Relaxed crystal structures

LuCu7O12 (Im-3), relaxed in r2SCAN:
{"group": "Im-3", "cell": {"a": 7.211}, "sites": [["Lu", "2a", 0, 0, 0], ["Cu", "6b", 0, 0.5, 0.5], ["Cu", "8c", 0.25, 0.25, 0.25], ["O", "24g", 0, 0.1683, 0.306]]}

LuCuO3 (C2/m), relaxed in r2SCAN+U:
{"group": "C2/m", "cell": {"a": 6.122, "b": 3.696, "c": 5.293, "beta": 100.51}, "sites": [["Lu", "2a", 0, 0, 0], ["Cu", "2d", 0, 0.5, 0.5], ["O", "2c", 0, 0, 0.5], ["O", "4i", 0.3622, 0, 0.166]]}

Lu3Cu8O16 (P-4), relaxed in r2SCAN+U:
{"group": "P-4", "cell": {"a": 5.585, "c": 9.384}, "sites": [["Lu", "1d", 0.5, 0.5, 0.5], ["Lu", "2g", 0, 0.5, 0.7623], ["Cu", "4h", -0.003, 0.7447, 0.3747], ["Cu", "4h", 0.4883, 0.2528, 0.8759], ["O", "4h", 0.1503, 0.7072, 0.5534], ["O", "4h", 0.6188, 0.216, 0.0519], ["O", "4h", 0.8462, 0.7725, 0.2014], ["O", "4h", 0.3466, 0.2941, 0.6981]]}
